Relaxed structures: W(110) on Zr-ended SrZrO3(101) (orthorhombic perovskite structure)

The metal film is strained to fit the substrate, and the learned potential PET-MAD placed it. DFT then relaxed the substrate's upper half and the film's two nearest planes, with the rest of the film rigid.

The substrate's slab alone (24 O, 8 Sr and 8 Zr atoms), relaxed in r2SCAN+rVV10:
40
Lattice="0 8.1875 0 -8.2028 0 0 0 0 26.2923" pbc="T T F"
O -3.817 0.35 5.502
O -3.817 3.743 5.502
O -0.202 4.5 5.5
Sr -6.499 6.141 5.531
Sr -2.002 6.142 5.512
O -0.201 7.784 5.501
Sr -5.771 2.047 5.718
Sr -1.976 2.047 5.717
O -7.9 2.047 7.051
O -6.089 4.44 7.231
O -6.089 7.843 7.231
O -3.619 6.141 7.321
Zr -8.147 0.014 7.489
Zr -8.147 4.08 7.487
Zr -4.026 4.1 7.489
Zr -4.026 8.182 7.489
O -1.981 0.325 7.832
O -4.417 2.047 7.765
O -1.981 3.769 7.832
O -0.16 6.141 7.92
Sr -6.216 6.14 9.538
O -7.797 0.318 9.567
O -7.798 3.776 9.567
O -4.303 4.422 9.605
Sr -2.05 6.14 9.644
O -4.304 7.859 9.605
Sr -1.929 2.046 9.819
Sr -5.959 2.047 9.867
O -1.962 4.172 11.273
O -8.057 6.14 11.287
O -1.962 8.108 11.271
O -3.918 2.046 11.385
Zr -8.086 0.026 11.507
Zr -8.086 4.066 11.507
Zr -4.04 4.166 11.555
Zr -4.04 8.115 11.555
O -6.065 0.108 11.788
O -0.097 2.046 11.789
O -6.065 3.984 11.788
O -3.976 6.14 12.006

The strained film alone (36 W atoms), relaxed in r2SCAN+rVV10:
36
Lattice="0 8.1875 0 -8.2028 0 0 0 0 26.2923" pbc="T T F"
W -7.668 0.358 14.451
W -4.933 0.358 14.451
W -2.199 0.358 14.451
W -5.845 3.087 14.451
W -3.11 3.087 14.451
W -0.376 3.087 14.451
W -6.756 5.817 14.451
W -4.022 5.817 14.451
W -1.288 5.817 14.451
W -6.757 1.723 16.549
W -4.023 1.723 16.549
W -1.288 1.723 16.549
W -7.668 4.453 16.549
W -4.934 4.453 16.549
W -2.2 4.453 16.549
W -5.845 7.182 16.549
W -3.111 7.182 16.549
W -0.377 7.182 16.549
W -7.67 0.357 18.746
W -4.936 0.357 18.746
W -2.202 0.357 18.746
W -5.847 3.086 18.746
W -3.113 3.086 18.746
W -0.379 3.086 18.746
W -6.759 5.815 18.746
W -4.025 5.815 18.746
W -1.29 5.815 18.746
W -6.759 1.722 20.982
W -4.025 1.722 20.982
W -1.29 1.722 20.982
W -7.67 4.451 20.982
W -4.936 4.451 20.982
W -2.202 4.451 20.982
W -5.847 7.18 20.982
W -3.113 7.18 20.982
W -0.379 7.18 20.982
